Relaxed point defects in BaSb2Te4 (R-3m)

Each is one defect in a periodic cell, named by the atoms that it adds and removes. Nearby atoms may have rearranged, and its site needn't be the most stable one. Unless it was free, the lattice is the bulk crystal's, which may come from another functional.

One Sb vacancy (Ba9Sb17Te36), relaxed in r2SCAN+rVV10:
62
Lattice="13.3295 0 0 -19.9942 -11.5437 0 -2.2216 -1.2826 -14.5847" pbc="T T T"
Ba -4.464 -5.104 -14.552
Ba 6.677 -1.314 -14.552
Ba -2.225 -1.285 -14.524
Te -6.843 -3.951 -12.427
Te -19.939 -11.512 -12.335
Te -15.52 -11.525 -12.299
Te -11.102 -11.545 -12.27
Te -8.894 -7.772 -12.282
Te -13.338 -7.701 -12.282
Te -4.412 -7.679 -12.299
Te -2.22 -3.843 -12.27
Te 2.152 -3.816 -12.282
Sb -17.701 -10.22 -10.353
Sb -13.269 -10.226 -10.431
Sb -8.78 -10.052 -10.422
Sb -2.161 -6.379 -10.431
Sb -6.618 -6.312 -10.397
Sb 0.234 -2.578 -10.422
Sb 4.553 -2.576 -10.396
Sb -11.077 -6.395 -10.254
Te -4.377 -2.527 -9.982
Te -15.526 -8.964 -8.766
Te -11.049 -8.935 -8.764
Te -6.629 -8.896 -8.782
Te 0.067 -5.101 -8.764
Te 2.311 -1.293 -8.782
Te -8.847 -5.108 -8.741
Te -4.461 -5.083 -8.717
Te 6.697 -1.322 -8.717
Te -20.03 -11.564 -5.837
Te -15.56 -11.575 -5.832
Te -11.08 -11.563 -5.836
Te -13.356 -7.711 -5.839
Te -8.896 -7.698 -5.813
Te -4.474 -7.688 -5.832
Te -6.679 -3.856 -5.794
Te 2.215 -3.855 -5.813
Te -2.224 -3.814 -5.836
Sb -17.8 -10.277 -4.232
Sb -13.329 -10.272 -4.245
Sb -8.891 -10.274 -4.216
Sb -11.13 -6.426 -4.218
Sb -6.682 -6.424 -4.208
Sb -2.231 -6.408 -4.245
Sb -4.435 -2.56 -4.204
Sb -0.014 -2.563 -4.216
Sb 4.425 -2.574 -4.208
Te -15.555 -8.981 -2.319
Te -11.136 -9.01 -2.273
Te -6.658 -8.996 -2.252
Te -8.976 -5.182 -2.273
Te -4.448 -5.124 -2.26
Te -0.042 -5.139 -2.273
Te -2.212 -1.277 -2.266
Te 2.209 -1.267 -2.252
Te 6.668 -1.29 -2.26
Ba -6.76 -3.903 -0.086
Ba -15.533 -11.52 -0.024
Ba -8.918 -7.755 -0.001
Ba -13.341 -7.702 -0.024
Ba -4.414 -7.692 -0.024
Ba 2.154 -3.846 -0.001
